Relaxed structures from a DFT study of C (Fd-3m); in tension along [111]

They can include metastable forms, forms that only their symmetry keeps from distorting, and reference structures, such as a clean host or a free molecule. Many lattices were held, and may come from another functional.

The crystal (C), relaxed in r2SCAN with its tensile strain held at 1% and its other strains free:
{"group": "R-3m", "cell": {"a": 2.515, "c": 6.225}, "sites": [["C", "6c", 0, 0, 0.125]]}

The crystal (C), relaxed in r2SCAN with its tensile strain held at 2.5% and its other strains free:
{"group": "R-3m", "cell": {"a": 2.514, "c": 6.317}, "sites": [["C", "6c", 0, 0, 0.125]]}

The crystal (C), relaxed in r2SCAN with its tensile strain held at 5% and its other strains free:
{"group": "R-3m", "cell": {"a": 2.512, "c": 6.472}, "sites": [["C", "6c", 0, 0, 0.1253]]}

The crystal (C), relaxed in r2SCAN with its tensile strain held at 7.5% and its other strains free:
{"group": "R-3m", "cell": {"a": 2.51, "c": 6.626}, "sites": [["C", "6c", 0, 0, 0.1261]]}

The crystal (C), relaxed in r2SCAN with its tensile strain held at 10% and its other strains free:
{"group": "R-3m", "cell": {"a": 2.507, "c": 6.78}, "sites": [["C", "6c", 0, 0, 0.1272]]}

The crystal (C), relaxed in r2SCAN with its tensile strain held at 15% and its other strains free:
{"group": "R-3m", "cell": {"a": 2.498, "c": 7.088}, "sites": [["C", "6c", 0, 0, 0.133]]}

The crystal (C), relaxed in r2SCAN with its tensile strain held at 13.75% and its other strains free:
{"group": "R-3m", "cell": {"a": 2.503, "c": 7.011}, "sites": [["C", "6c", 0, 0, 0.1302]]}

The crystal (C), relaxed in r2SCAN with its tensile strain held at 12.5% and its other strains free:
{"group": "R-3m", "cell": {"a": 2.505, "c": 6.934}, "sites": [["C", "6c", 0, 0, 0.1291]]}

The crystal (C), relaxed in PBEsol with its tensile strain held at 1% and its other strains free:
{"group": "R-3m", "cell": {"a": 2.512, "c": 6.218}, "sites": [["C", "6c", 0, 0, 0.3751]]}

The crystal (C), relaxed in PBEsol with its tensile strain held at 2.5% and its other strains free:
{"group": "R-3m", "cell": {"a": 2.51, "c": 6.31}, "sites": [["C", "6c", 0, 0, 0.3751]]}

The crystal (C), relaxed in PBEsol with its tensile strain held at 5% and its other strains free:
{"group": "R-3m", "cell": {"a": 2.508, "c": 6.464}, "sites": [["C", "6c", 0, 0, 0.3749]]}

The crystal (C), relaxed in PBEsol with its tensile strain held at 7.5% and its other strains free:
{"group": "R-3m", "cell": {"a": 2.506, "c": 6.618}, "sites": [["C", "6c", 0, 0, 0.3743]]}

The crystal (C), relaxed in PBEsol with its tensile strain held at 10% and its other strains free:
{"group": "R-3m", "cell": {"a": 2.504, "c": 6.772}, "sites": [["C", "6c", 0, 0, 0.1268]]}

The crystal (C), relaxed in PBEsol with its tensile strain held at 15% and its other strains free:
{"group": "R-3m", "cell": {"a": 2.498, "c": 7.08}, "sites": [["C", "6c", 0, 0, 0.1315]]}

The crystal (C), relaxed in PBEsol with its tensile strain held at 14.37% and its other strains free:
{"group": "R-3m", "cell": {"a": 2.499, "c": 7.041}, "sites": [["C", "6c", 0, 0, 0.1303]]}

The crystal (C), relaxed in PBEsol with its tensile strain held at 13.75% and its other strains free:
{"group": "R-3m", "cell": {"a": 2.5, "c": 7.003}, "sites": [["C", "6c", 0, 0, 0.1296]]}

The crystal (C), relaxed in PBEsol with its tensile strain held at 13.21% and its other strains free:
{"group": "R-3m", "cell": {"a": 2.501, "c": 6.97}, "sites": [["C", "6c", 0, 0, 0.1291]]}

The crystal (C), relaxed in PBEsol with its tensile strain held at 12.5% and its other strains free:
{"group": "R-3m", "cell": {"a": 2.501, "c": 6.926}, "sites": [["C", "6c", 0, 0, 0.1285]]}

The crystal (C), relaxed in RPBE with its tensile strain held at 1% and its other strains free:
{"group": "R-3m", "cell": {"a": 2.536, "c": 6.277}, "sites": [["C", "6c", 0, 0, 0.375]]}

The crystal (C), relaxed in RPBE with its tensile strain held at 2.5% and its other strains free:
{"group": "R-3m", "cell": {"a": 2.535, "c": 6.37}, "sites": [["C", "6c", 0, 0, 0.125]]}

The crystal (C), relaxed in RPBE with its tensile strain held at 5% and its other strains free:
{"group": "R-3m", "cell": {"a": 2.532, "c": 6.526}, "sites": [["C", "6c", 0, 0, 0.1253]]}

The crystal (C), relaxed in RPBE with its tensile strain held at 7.5% and its other strains free:
{"group": "R-3m", "cell": {"a": 2.53, "c": 6.681}, "sites": [["C", "6c", 0, 0, 0.1261]]}

The crystal (C), relaxed in RPBE with its tensile strain held at 10% and its other strains free:
{"group": "R-3m", "cell": {"a": 2.528, "c": 6.836}, "sites": [["C", "6c", 0, 0, 0.1273]]}

The crystal (C), relaxed in RPBE with its tensile strain held at 15% and its other strains free:
{"group": "R-3m", "cell": {"a": 2.517, "c": 7.147}, "sites": [["C", "6c", 0, 0, 0.1344]]}

The crystal (C), relaxed in RPBE with its tensile strain held at 13.75% and its other strains free:
{"group": "R-3m", "cell": {"a": 2.524, "c": 7.069}, "sites": [["C", "6c", 0, 0, 0.3696]]}

The crystal (C), relaxed in RPBE with its tensile strain held at 12.5% and its other strains free:
{"group": "R-3m", "cell": {"a": 2.525, "c": 6.992}, "sites": [["C", "6c", 0, 0, 0.1292]]}
